Relaxed crystal structures

SrCaAs (I4/mmm), relaxed in r2SCAN+rVV10:
{"group": "I4/mmm", "cell": {"a": 4.651, "c": 16.396}, "sites": [["Ca", "4c", 0, 0.5, 0], ["Sr", "4e", 0, 0, 0.323], ["As", "4e", 0, 0, 0.1298]]}

SrCaAs (I4/mmm), relaxed in r2SCANh:
{"group": "I4/mmm", "cell": {"a": 4.676, "c": 16.457}, "sites": [["Ca", "4c", 0, 0.5, 0], ["Sr", "4e", 0, 0, 0.3231], ["As", "4e", 0, 0, 0.1297]]}

CaLaAs (I4/mmm), relaxed in r2SCAN+rVV10:
{"group": "I4/mmm", "cell": {"a": 4.478, "c": 16.575}, "sites": [["Ca", "4c", 0, 0.5, 0], ["La", "4e", 0, 0, 0.3201], ["As", "4e", 0, 0, 0.1308]]}

BaCaAs (I4/mmm), relaxed in r2SCAN+rVV10:
{"group": "I4/mmm", "cell": {"a": 4.742, "c": 17.099}, "sites": [["Ca", "4c", 0, 0.5, 0], ["Ba", "4e", 0, 0, 0.3224], ["As", "4e", 0, 0, 0.1228]]}

CaLaAs (P4/nmm), relaxed in r2SCAN+rVV10:
{"group": "P4/nmm", "origin": 2, "cell": {"a": 4.422, "c": 8.448}, "sites": [["Ca", "2a", 0.75, 0.25, 0], ["La", "2c", 0.25, 0.25, 0.6367], ["As", "2c", 0.25, 0.25, 0.2558]]}

BaCaSb (Pnma), relaxed in r2SCAN+rVV10:
{"group": "Pnma", "cell": {"a": 8.777, "b": 4.939, "c": 10.11}, "sites": [["Ba", "4c", 0.0323, 0.25, 0.6611], ["Ca", "4c", 0.1371, 0.25, 0.0619], ["Sb", "4c", 0.2776, 0.25, 0.3679]]}

BaCaSb (P-62m), relaxed in r2SCAN+rVV10:
{"group": "P-62m", "cell": {"a": 8.735, "c": 4.956}, "sites": [["Ba", "3g", 0.5993, 0, 0.5], ["Ca", "3f", 0.2558, 0, 0], ["Sb", "2c", "1/3", "2/3", 0], ["Sb", "1b", 0, 0, 0.5]]}
